Relaxed structures: I41/a BaWO4(001) on Fd-3m Si(100)

1 cell of BaWO4(001) on 2 of Si(100), with [010] along [001]; the film is strained by −3.2% and −3.2% in the plane and +2.8% along its normal. The learned potential PET-MAD placed the film on the substrate, for up to three pairs of terminations. DFT then relaxed up to 6 Å on each side of the interface, with the rest of the substrate held and the rest of the film rigid, and the same atoms of each slab alone.

The strained slab of I41/a BaWO4(001) alone (6 Ba, 24 O and 6 W atoms), relaxed in r2SCAN+rVV10:
36
Lattice="3.8403 3.8403 0 -3.8403 3.8403 0 0 0 32" pbc="T T F"
O 2.101 2.147 7.014
O -1.024 3.219 6.999
Ba 2.663 4.593 7.914
W -1.271 4.625 8.034
O 0.262 5.052 8.87
O -2.665 4.279 9.108
O -0.707 2.311 10.119
O 2.111 3.09 10.155
W 0.704 2.642 11.155
Ba 0.702 6.469 11.17
O 1.064 1.226 12.179
O 0.314 4.041 12.18
O -1.608 2.122 13.361
O 2.985 3.147 13.358
Ba -1.232 4.554 14.383
W 2.607 4.553 14.384
O 0.176 1.085 15.408
O 1.198 4.179 15.408
O -1.743 3.008 16.584
O -0.722 6.101 16.586
Ba 0.688 2.632 17.611
W 0.688 6.474 17.609
O -3.526 4.041 18.635
O 1.064 5.066 18.634
O -0.856 3.147 19.813
O -1.608 5.962 19.815
W -1.233 4.553 20.835
Ba 2.609 4.554 20.838
O -2.636 4.152 21.853
O 0.171 4.949 21.853
O -0.775 2.222 23.045
O 2.148 3.037 23.04
W 0.688 2.63 23.999
Ba 0.686 6.47 24.098
O 1.067 1.243 25.022
O 0.314 4.016 25.024
